Relaxed surfaces of TiTa3S6 (P6322)

Miller indices refer to the conventional cell with roughly a = 5.7 Å, c = 12.3 Å. A slab's termination, or an adsorbate's site, needn't be the most stable one. Unless it was free, the lattice is the bulk crystal's, which may come from another functional.

A (0001) slab (24 S, 12 Ta and 4 Ti atoms, net moment 5.2 μB), relaxed in r2SCAN:
40
Lattice="5.7555 0 0 0.0045 9.9715 0 0 0 27.4794" pbc="T T F"
Ti 2.861 8.308 7.638
S 4.809 1.67 9.034
S 1.924 3.335 9.041
S 4.797 4.976 9.038
S 1.91 0.007 9.058
S 1.928 6.634 9.06
S 4.793 8.322 9.052
Ta 5.734 0.019 10.62
Ta 2.898 1.686 10.588
Ta 0.011 3.323 10.604
Ta 2.9 4.969 10.615
Ta 5.739 6.636 10.595
Ta 2.877 8.311 10.669
S 1.911 0.029 12.18
S 4.8 1.676 12.191
S 1.922 3.326 12.188
S 4.807 4.984 12.19
S 1.915 6.626 12.187
S 4.813 8.316 12.196
Ti 2.87 1.662 13.739
Ti 0.011 6.648 13.742
S 0.964 1.634 15.294
S 3.824 3.32 15.29
S 0.973 5.004 15.296
S 3.839 6.656 15.289
S 0.959 8.301 15.296
S 3.834 9.959 15.287
Ta 0.008 3.321 16.812
Ta 2.897 1.641 16.886
Ta 2.9 5.002 16.86
Ta 5.739 6.664 16.893
Ta 2.876 8.307 16.877
Ta 5.738 9.951 16.866
S 0.953 1.646 18.422
S 3.845 3.331 18.426
S 0.973 4.987 18.424
S 3.829 6.652 18.446
S 0.96 8.316 18.438
S 3.845 9.957 18.445
Ti 0.019 3.322 19.842

A (0001) slab with H added as an adsorbate (1 H, 48 S, 24 Ta and 8 Ti atoms, net moment 9.4 μB), relaxed in r2SCAN with the first 42 atoms held:
81
Lattice="-5.751 9.9715 0 -11.5111 0 0 0 0 27.4794" pbc="T T F"
Ti -14.406 8.308 6.388
Ti -8.65 8.308 6.388
S -9.601 0.007 7.808
S -3.846 0.007 7.808
S -12.458 1.67 7.784
S -6.702 1.67 7.784
S -9.588 3.335 7.791
S -3.832 3.335 7.791
S -12.47 4.976 7.788
S -6.714 4.976 7.788
S -9.583 6.634 7.81
S -3.827 6.634 7.81
S -12.474 8.322 7.802
S -6.718 8.322 7.802
Ta -8.613 1.686 9.338
Ta -2.857 1.686 9.338
Ta -11.527 6.636 9.345
Ta -5.772 6.636 9.345
Ta -5.777 0.019 9.37
Ta -0.022 0.019 9.37
Ta -11.5 3.323 9.354
Ta -5.744 3.323 9.354
Ta -14.367 4.969 9.365
Ta -8.611 4.969 9.365
Ta -14.389 8.311 9.419
Ta -8.634 8.311 9.419
S -9.6 0.029 10.93
S -3.844 0.029 10.93
S -12.467 1.676 10.941
S -6.711 1.676 10.941
S -9.589 3.326 10.938
S -3.833 3.326 10.938
S -12.459 4.984 10.94
S -6.704 4.984 10.94
S -9.596 6.626 10.937
S -3.84 6.626 10.937
S -12.454 8.316 10.946
S -6.699 8.316 10.946
Ti -8.641 1.662 12.489
Ti -2.885 1.662 12.489
Ti -11.5 6.648 12.492
Ti -5.745 6.648 12.492
S -4.791 1.635 14.046
S -7.687 3.318 14.046
S -1.926 3.318 14.042
S -4.782 5.003 14.045
S -7.673 6.65 14.04
S -13.427 6.656 14.037
S -10.554 8.301 14.045
S -4.799 8.3 14.044
S -13.433 9.963 14.039
S -7.676 9.957 14.034
S -10.545 1.635 14.05
S -10.537 5.003 14.052
Ta -8.612 1.643 15.643
Ta -2.853 1.638 15.635
Ta -11.5 3.321 15.568
Ta -5.744 3.322 15.565
Ta -14.363 5.004 15.609
Ta -8.609 4.999 15.617
Ta -11.532 6.664 15.641
Ta -5.772 6.661 15.642
Ta -14.392 8.309 15.625
Ta -8.637 8.304 15.624
Ta -5.776 9.95 15.613
Ta -11.528 9.952 15.616
S -10.565 1.648 17.19
S -4.798 1.648 17.173
S -13.415 3.331 17.181
S -7.656 3.33 17.185
S -10.549 4.985 17.191
S -4.779 4.987 17.174
S -13.439 6.655 17.19
S -7.681 6.653 17.195
S -10.552 8.314 17.183
S -4.797 8.315 17.183
S -13.421 9.955 17.194
S -7.667 9.952 17.189
Ti -11.522 3.321 18.622
Ti -5.718 3.323 18.607
H -12.088 3.335 20.292
